Relaxed structures: Fd-3m TiW(110) [bcc (110)] on F-43m AlSb(110)

1 cell of TiW(110) on 1 of AlSb(110), with [1-10] along [1-10]; the film is strained by −2.8% and −2.8% in the plane and +3.1% along its normal. The learned potential PET-MAD placed the film on the substrate, for up to three pairs of terminations. DFT then relaxed up to 6 Å on each side of the interface, with the rest of the substrate held and the rest of the film rigid, and the same atoms of each slab alone.

The interface (11 Al, 11 Sb, 12 Ti and 12 W atoms), relaxed in r2SCAN+rVV10:
46
Lattice="4.3594 0 0 0 6.1652 0 0 0 50.4" pbc="T T F"
Sb 2.175 1.735 7.273
Al 4.353 0.486 8.083
Al 2.182 3.056 9.601
Sb 0.002 4.606 9.739
Al 4.359 0.02 11.899
Sb 2.181 1.57 11.854
Al 2.18 3.083 14.056
Sb 0 4.624 14.056
Al 0 0 16.236
Sb 2.18 1.541 16.236
Al 2.18 3.083 18.416
Sb 0 4.624 18.416
Al 0 0 20.595
Sb 2.18 1.541 20.595
Al 2.18 3.083 22.775
Sb 0 4.624 22.775
Al 4.358 0.002 24.945
Sb 2.178 1.532 24.941
Al 2.177 3.098 27.085
Sb 4.356 4.628 27.117
Sb 2.174 1.657 29.334
Al 4.354 5.821 29.485
Ti 4.354 1.665 31.457
Ti 2.174 6.091 31.531
W 2.174 3.184 31.666
W 4.354 4.602 31.789
W 4.353 0.067 33.926
W 2.174 1.579 33.891
Ti 4.353 3.094 33.966
Ti 2.174 4.684 33.972
Ti 2.174 0.059 36.207
Ti 4.353 1.572 36.214
W 2.174 3.123 36.23
W 4.353 4.67 36.223
W 4.352 0.038 38.53
W 2.175 1.587 38.528
Ti 4.354 3.129 38.531
Ti 2.173 4.661 38.53
Ti 2.174 0.033 40.799
Ti 4.353 1.589 40.8
W 2.172 3.134 40.84
W 4.352 4.654 40.841
W 4.352 0.038 42.964
W 2.175 1.581 42.959
Ti 4.352 3.107 43.16
Ti 2.173 4.683 43.159

The strained slab of Fd-3m TiW(110) [bcc (110)] alone (12 Ti and 12 W atoms), relaxed in r2SCAN+rVV10:
24
Lattice="4.3594 0 0 0 6.1652 0 0 0 25.6" pbc="T T F"
Ti 4.355 1.609 6.951
Ti 2.176 6.162 6.951
W 2.176 3.141 7.197
W 4.355 4.629 7.198
W 4.356 0.044 9.328
W 2.176 1.562 9.328
Ti 4.356 3.113 9.36
Ti 2.176 4.659 9.36
Ti 2.176 0.052 11.608
Ti 4.356 1.555 11.608
W 2.176 3.108 11.646
W 4.356 4.664 11.646
W 2.177 1.578 13.949
W 4.354 0.029 13.951
Ti 4.357 3.12 13.951
Ti 2.176 4.652 13.95
Ti 2.177 0.024 16.219
Ti 4.356 1.58 16.221
W 2.175 3.125 16.261
W 4.355 4.645 16.261
W 4.354 0.029 18.385
W 2.177 1.572 18.38
Ti 4.355 3.098 18.581
Ti 2.175 4.674 18.58
